Relaxed structures: P63/mmc Cd(0001) on Fd-3m ZrW2(111)

13 cells of Cd(0001) on 4 of ZrW2(111), with [2-750] along [10-1]; the film is strained by +0.1% and +0.1% in the plane and −0.2% along its normal. The learned potential PET-MAD placed the film on the substrate, for up to three pairs of terminations. DFT then relaxed up to 6 Å on each side of the interface, with the rest of the substrate held and the rest of the film rigid, and the same atoms of each slab alone.

The interface (Cd65W48Zr24), relaxed in r2SCAN+rVV10:
137
Lattice="10.7576 0 0 -5.3788 9.3164 0 0 0 38.4" pbc="T T F"
Zr 2.7 1.557 6.884
Zr 8.079 1.557 6.884
Zr 0.011 6.216 6.884
Zr 5.39 6.216 6.884
W 0.01 0.001 7.381
W 5.389 0.001 7.381
W -2.68 4.66 7.381
W 2.699 4.66 7.381
Zr 0.014 3.105 7.869
Zr 5.393 3.105 7.869
Zr -2.676 7.763 7.869
Zr 2.703 7.763 7.869
W 1.354 0.778 9.456
W 4.036 0.78 9.46
W 6.733 0.778 9.456
W 9.415 0.78 9.46
W 2.696 3.099 9.46
W 8.075 3.099 9.46
W -1.335 5.436 9.456
W 1.347 5.438 9.46
W 4.044 5.436 9.456
W 6.726 5.438 9.46
W 0.006 7.757 9.46
W 5.385 7.757 9.46
Zr 0.003 3.104 11.118
Zr 5.382 3.104 11.118
Zr -2.687 7.763 11.118
Zr 2.692 7.763 11.118
W 2.692 1.552 11.658
W 8.07 1.552 11.658
W 0.002 6.21 11.658
W 5.381 6.21 11.658
Zr 0 0 12.216
Zr 5.379 0 12.216
Zr -2.689 4.658 12.216
Zr 2.689 4.658 12.216
W 2.69 0.002 13.86
W -1.339 2.327 13.857
W 1.349 2.33 13.868
W 4.035 2.332 13.861
W 6.727 2.327 13.875
W -0.004 4.659 13.861
W 5.378 4.655 13.862
W -4.032 6.986 13.86
W -1.343 6.986 13.861
W 1.342 6.991 13.857
W 4.038 6.982 13.868
W 2.694 9.312 13.853
Zr 5.385 0.01 15.524
Zr 8.066 4.646 15.534
Zr 2.676 4.664 15.526
Zr -5.366 9.309 15.512
W 0.002 3.111 16.069
W 5.395 3.097 16.08
W 2.689 7.75 16.062
W -2.679 7.763 16.058
Zr 8.079 1.546 16.555
Zr 2.7 1.563 16.593
Zr -0.008 6.214 16.569
Zr 5.38 6.192 16.594
W 3.989 3.908 18.077
W 0.048 1.517 18.219
W -1.375 3.884 18.224
W -2.758 6.179 18.211
W 4.086 8.479 18.221
W -1.336 8.643 18.224
W 1.329 8.554 18.177
W 1.321 3.904 18.344
W 2.652 6.187 18.35
W -4.038 8.548 18.255
W 5.413 1.572 18.391
W 6.74 3.864 18.401
Cd 8.244 1.416 19.469
Cd -0.17 6.33 19.491
Cd 2.678 1.561 19.618
Cd 5.375 6.22 19.622
Cd -0.156 2.883 20.789
Cd -2.579 4.911 20.828
Cd -2.679 7.868 20.791
Cd 2.731 7.91 20.767
Cd 0 9.15 20.804
Cd 5.414 9.225 20.816
Cd 4.129 3.848 20.899
Cd 1.709 5.126 21.056
Cd 6.505 2.557 21.153
Cd 2.205 2.08 22.743
Cd 5.909 5.638 22.889
Cd 0.945 7.106 23.2
Cd 7.198 0.597 23.253
Cd -1.919 6.366 23.345
Cd -0.687 1.367 23.355
Cd 0.153 4.234 23.429
Cd 3.917 7.774 23.393
Cd -4.015 8.512 23.39
Cd -1.196 9.263 23.417
Cd 8.017 3.488 23.453
Cd 3.083 4.954 23.543
Cd 5.001 2.75 23.556
Cd 8.791 0.132 25.977
Cd 0.93 0.849 25.977
Cd 3.826 1.565 25.977
Cd 6.722 2.282 25.977
Cd -1.139 2.999 25.977
Cd 1.757 3.715 25.977
Cd 4.654 4.432 25.977
Cd 7.55 5.149 25.977
Cd -0.311 5.865 25.977
Cd 2.585 6.582 25.977
Cd 5.481 7.299 25.977
Cd -2.38 8.015 25.977
Cd 0.516 8.732 25.977
Cd 7.135 0.611 28.695
Cd -0.727 1.328 28.695
Cd 2.17 2.045 28.695
Cd 5.066 2.761 28.695
Cd 7.962 3.478 28.695
Cd 0.101 4.195 28.695
Cd 2.997 4.911 28.695
Cd 5.894 5.628 28.695
Cd -1.968 6.345 28.695
Cd 0.928 7.061 28.695
Cd 3.825 7.778 28.695
Cd -4.037 8.494 28.695
Cd -1.14 9.211 28.695
Cd 8.789 0.131 31.503
Cd 0.928 0.848 31.503
Cd 3.824 1.564 31.503
Cd 6.72 2.281 31.503
Cd -1.141 2.998 31.503
Cd 1.755 3.714 31.503
Cd 4.651 4.431 31.503
Cd 7.548 5.148 31.503
Cd -0.314 5.864 31.503
Cd 2.583 6.581 31.503
Cd 5.479 7.298 31.503
Cd -2.382 8.014 31.503
Cd 0.514 8.731 31.503

The strained slab of P63/mmc Cd(0001) alone (Cd65), relaxed in r2SCAN+rVV10:
65
Lattice="10.7576 0 0 -5.3788 9.3164 0 0 0 25.6" pbc="T T F"
Cd 8.8 0.127 7.417
Cd 0.939 0.844 7.417
Cd 3.835 1.56 7.417
Cd 6.731 2.277 7.417
Cd -1.13 2.994 7.417
Cd 1.766 3.71 7.417
Cd 4.662 4.427 7.417
Cd 7.559 5.144 7.417
Cd -0.303 5.86 7.417
Cd 2.594 6.577 7.417
Cd 5.49 7.294 7.417
Cd -2.371 8.01 7.417
Cd 0.525 8.727 7.417
Cd 7.173 0.634 10.15
Cd -0.688 1.35 10.15
Cd 2.208 2.067 10.15
Cd 5.104 2.784 10.15
Cd 8.001 3.5 10.15
Cd 0.139 4.217 10.15
Cd 3.036 4.934 10.15
Cd 5.932 5.65 10.15
Cd -1.929 6.367 10.15
Cd 0.967 7.083 10.15
Cd 3.863 7.8 10.15
Cd -3.998 8.517 10.15
Cd -1.102 9.233 10.15
Cd 8.812 0.136 12.794
Cd 0.951 0.853 12.794
Cd 3.847 1.569 12.794
Cd 6.743 2.286 12.794
Cd -1.118 3.003 12.794
Cd 1.778 3.719 12.794
Cd 4.674 4.436 12.794
Cd 7.571 5.153 12.794
Cd -0.291 5.869 12.794
Cd 2.606 6.586 12.794
Cd 5.502 7.303 12.794
Cd -2.359 8.019 12.794
Cd 0.537 8.736 12.794
Cd 7.156 0.615 15.512
Cd -0.706 1.332 15.512
Cd 2.191 2.049 15.512
Cd 5.087 2.765 15.512
Cd 7.983 3.482 15.512
Cd 0.122 4.199 15.512
Cd 3.018 4.915 15.512
Cd 5.914 5.632 15.512
Cd -1.947 6.348 15.512
Cd 0.949 7.065 15.512
Cd 3.846 7.782 15.512
Cd -4.016 8.498 15.512
Cd -1.12 9.215 15.512
Cd 8.81 0.135 18.32
Cd 0.948 0.852 18.32
Cd 3.845 1.568 18.32
Cd 6.741 2.285 18.32
Cd -1.12 3.002 18.32
Cd 1.776 3.718 18.32
Cd 4.672 4.435 18.32
Cd 7.569 5.152 18.32
Cd -0.293 5.868 18.32
Cd 2.603 6.585 18.32
Cd 5.5 7.301 18.32
Cd -2.362 8.018 18.32
Cd 0.535 8.735 18.32

The interface (Cd65W48Zr24), relaxed in r2SCAN+rVV10:
137
Lattice="10.7576 0 0 -5.3788 9.3164 0 0 0 40.32" pbc="T T F"
W 0.005 0.005 7.419
W 5.384 0.005 7.419
W -2.685 4.664 7.419
W 2.694 4.664 7.419
Zr 0.01 3.108 7.9
Zr 5.388 3.108 7.9
Zr -2.68 7.766 7.9
Zr 2.699 7.766 7.9
W 1.359 0.78 9.392
W 4.031 0.781 9.396
W 6.738 0.78 9.392
W 9.41 0.781 9.396
W 2.696 3.092 9.396
W 8.075 3.092 9.396
W -1.331 5.438 9.392
W 1.342 5.44 9.396
W 4.048 5.438 9.392
W 6.721 5.44 9.396
W 0.006 7.75 9.396
W 5.385 7.75 9.396
Zr 0.002 3.103 11.049
Zr 5.381 3.103 11.049
Zr -2.687 7.762 11.049
Zr 2.692 7.762 11.049
W 2.693 1.552 11.607
W 8.072 1.552 11.607
W 0.003 6.21 11.607
W 5.382 6.21 11.607
Zr -2.688 4.655 12.14
Zr 2.691 4.655 12.14
Zr -5.377 9.313 12.14
Zr 0.002 9.313 12.14
W 2.689 0 13.802
W 8.068 0 13.802
W -1.345 2.329 13.802
W 1.345 2.329 13.802
W 4.034 2.329 13.802
W 6.724 2.329 13.802
W 0 4.658 13.802
W 5.379 4.658 13.802
W -4.034 6.987 13.802
W -1.345 6.987 13.802
W 1.345 6.987 13.802
W 4.034 6.987 13.802
Zr 0 0 15.446
Zr 5.378 0.002 15.44
Zr 2.688 4.658 15.446
Zr 8.065 4.662 15.449
W -0.002 3.107 15.986
W 5.378 3.113 15.985
W -2.696 7.762 15.984
W 2.692 7.765 15.98
Zr 2.687 1.553 16.553
Zr 8.068 1.558 16.552
Zr -0.002 6.212 16.556
Zr 5.376 6.216 16.562
W -0.006 1.524 18.182
W 5.373 1.54 18.174
W -1.367 3.903 18.201
W 1.373 3.909 18.175
W 4.009 3.897 18.196
W 6.74 3.909 18.195
W -2.696 6.186 18.2
W 2.686 6.2 18.2
W -1.339 8.537 18.183
W -4.052 8.554 18.203
W 1.322 8.557 18.16
W 4.057 8.55 18.185
Zr 2.685 1.558 19.741
Zr 8.056 1.559 19.746
Zr 0 6.213 19.79
Zr 5.386 6.209 19.788
Cd 5.387 0.012 20.605
Cd -0.02 3.063 20.634
Cd 0.013 0.028 20.739
Cd 5.329 3.106 20.706
Cd 8.095 4.6 20.742
Cd 2.681 4.704 20.727
Cd -2.722 7.793 20.714
Cd 2.751 7.785 20.651
Cd 3.901 0.923 22.724
Cd 0.462 4.881 22.718
Cd 0.891 7.714 22.722
Cd 8.768 0.441 22.852
Cd 7.073 2.719 22.93
Cd 4.508 4.989 22.95
Cd 1.36 2.082 22.981
Cd 5.942 7.479 22.962
Cd -2.106 6.211 23.061
Cd -1.217 3.112 24.645
Cd 3.405 7.328 24.741
Cd 6.325 0.342 24.837
Cd -2.541 8.501 24.849
Cd 4.475 2.656 24.883
Cd 2.258 4.518 24.91
Cd 6.795 4.862 24.913
Cd 0.073 0.365 24.96
Cd -0.044 6.571 25.081
Cd 1.779 0.046 27.433
Cd 4.676 0.762 27.433
Cd 7.572 1.479 27.433
Cd -0.29 2.196 27.433
Cd 2.607 2.912 27.433
Cd 5.503 3.629 27.433
Cd -2.358 4.346 27.433
Cd 0.538 5.062 27.433
Cd 3.434 5.779 27.433
Cd 6.33 6.496 27.433
Cd -1.531 7.212 27.433
Cd 1.365 7.929 27.433
Cd 4.262 8.645 27.433
Cd 6.329 0.284 30.151
Cd 9.225 1.001 30.151
Cd 1.364 1.717 30.151
Cd 4.26 2.434 30.151
Cd 7.156 3.151 30.151
Cd -0.705 3.867 30.151
Cd 2.191 4.584 30.151
Cd 5.087 5.301 30.151
Cd -2.774 6.017 30.151
Cd 0.122 6.734 30.151
Cd 3.019 7.451 30.151
Cd 5.915 8.167 30.151
Cd -1.947 8.884 30.151
Cd 1.779 0.043 32.959
Cd 4.675 0.76 32.959
Cd 7.572 1.476 32.959
Cd -0.29 2.193 32.959
Cd 2.607 2.91 32.959
Cd 5.503 3.627 32.959
Cd -2.358 4.343 32.959
Cd 0.538 5.06 32.959
Cd 3.434 5.776 32.959
Cd 6.33 6.493 32.959
Cd -1.531 7.21 32.959
Cd 1.365 7.926 32.959
Cd 4.262 8.643 32.959

The interface (Cd65W48Zr24), relaxed in r2SCAN+rVV10:
137
Lattice="10.7576 0 0 -5.3788 9.3164 0 0 0 38.4" pbc="T T F"
W 1.327 0.755 7.044
W 4.061 0.757 7.046
W 6.705 0.755 7.044
W 9.439 0.757 7.046
W 2.691 3.127 7.046
W 8.07 3.127 7.046
W -1.363 5.413 7.044
W 1.371 5.415 7.046
W 4.016 5.413 7.044
W 6.75 5.415 7.046
W 0.002 7.785 7.046
W 5.38 7.785 7.046
Zr 0.003 3.102 8.511
Zr 5.382 3.102 8.511
Zr -2.687 7.76 8.511
Zr 2.692 7.76 8.511
W 2.693 1.551 9.147
W 8.072 1.551 9.147
W 0.004 6.209 9.147
W 5.383 6.209 9.147
Zr -2.688 4.655 9.672
Zr 2.691 4.655 9.672
Zr -5.377 9.313 9.672
Zr 0.002 9.313 9.672
W -1.342 2.329 11.328
W 1.347 2.329 11.329
W 4.037 2.329 11.328
W 6.726 2.329 11.329
W 0.002 4.655 11.327
W 5.381 4.655 11.327
W -4.032 6.987 11.328
W -1.343 6.987 11.329
W 1.347 6.987 11.328
W 4.036 6.987 11.329
W -2.687 9.313 11.327
W 2.692 9.313 11.327
Zr 0 0 12.983
Zr 5.379 0 12.983
Zr -2.689 4.658 12.983
Zr 2.689 4.658 12.983
W 0.001 3.105 13.532
W 5.38 3.104 13.533
W -2.689 7.762 13.533
W 2.691 7.762 13.533
Zr 2.69 1.552 14.076
Zr 8.067 1.551 14.077
Zr -0.002 6.211 14.076
Zr 5.377 6.21 14.08
W 0.004 1.552 15.727
W 5.381 1.552 15.729
W -1.342 3.876 15.724
W 1.345 3.88 15.725
W 4.038 3.877 15.729
W 6.72 3.875 15.729
W -2.688 6.209 15.73
W 2.691 6.214 15.73
W -4.026 8.533 15.729
W -1.345 8.534 15.728
W 1.351 8.536 15.728
W 4.037 8.536 15.731
Zr 2.697 1.549 17.32
Zr 8.072 1.544 17.321
Zr 0.002 6.209 17.317
Zr 5.382 6.205 17.345
W 2.702 4.666 17.866
W 8.046 4.654 17.865
W -5.365 9.299 17.868
W -0.001 9.306 17.871
Zr 0 3.104 18.374
Zr 5.364 3.105 18.398
Zr -2.686 7.745 18.399
Zr 2.707 7.766 18.398
Cd 6.767 0.71 20.236
Cd 1.411 0.764 20.216
Cd 4.061 0.833 20.229
Cd 8.021 3.052 20.228
Cd 1.316 5.491 20.194
Cd 9.433 0.772 20.252
Cd 2.689 3.123 20.28
Cd -1.364 5.416 20.263
Cd 6.679 5.386 20.287
Cd 4.006 5.492 20.318
Cd -0.069 7.753 20.258
Cd 5.44 7.756 20.324
Cd -0.003 3.111 21.425
Cd 5.186 3.139 21.832
Cd -2.619 7.55 21.857
Cd 2.828 7.931 21.856
Cd 5.364 6.199 23.163
Cd 3.755 0.548 23.33
Cd 7.444 4.16 23.347
Cd 2.543 5.447 23.337
Cd -4.653 9.022 23.343
Cd 6.633 1.146 23.361
Cd 9.404 1.702 23.437
Cd -0.557 5.006 23.428
Cd 0.362 7.678 23.369
Cd 1.859 2.65 23.458
Cd 9.936 0.262 25.979
Cd 2.074 0.978 25.979
Cd 4.971 1.695 25.979
Cd 7.867 2.412 25.979
Cd 0.006 3.128 25.979
Cd 2.902 3.845 25.979
Cd 5.798 4.561 25.979
Cd -2.063 5.278 25.979
Cd 0.833 5.995 25.979
Cd 3.729 6.711 25.979
Cd -4.132 7.428 25.979
Cd -1.236 8.145 25.979
Cd 1.661 8.861 25.979
Cd 3.727 0.5 28.696
Cd 6.624 1.216 28.696
Cd 9.52 1.933 28.696
Cd 1.659 2.65 28.696
Cd 4.555 3.367 28.696
Cd 7.451 4.083 28.696
Cd -0.41 4.8 28.696
Cd 2.486 5.516 28.696
Cd 5.382 6.233 28.696
Cd -2.479 6.95 28.696
Cd 0.417 7.666 28.696
Cd 3.314 8.383 28.696
Cd -4.548 9.1 28.696
Cd 9.936 0.259 31.505
Cd 2.074 0.976 31.505
Cd 4.97 1.692 31.505
Cd 7.867 2.409 31.505
Cd 0.005 3.126 31.505
Cd 2.902 3.842 31.505
Cd 5.798 4.559 31.505
Cd -2.063 5.276 31.505
Cd 0.833 5.992 31.505
Cd 3.729 6.709 31.505
Cd -4.132 7.426 31.505
Cd -1.236 8.142 31.505
Cd 1.66 8.859 31.505
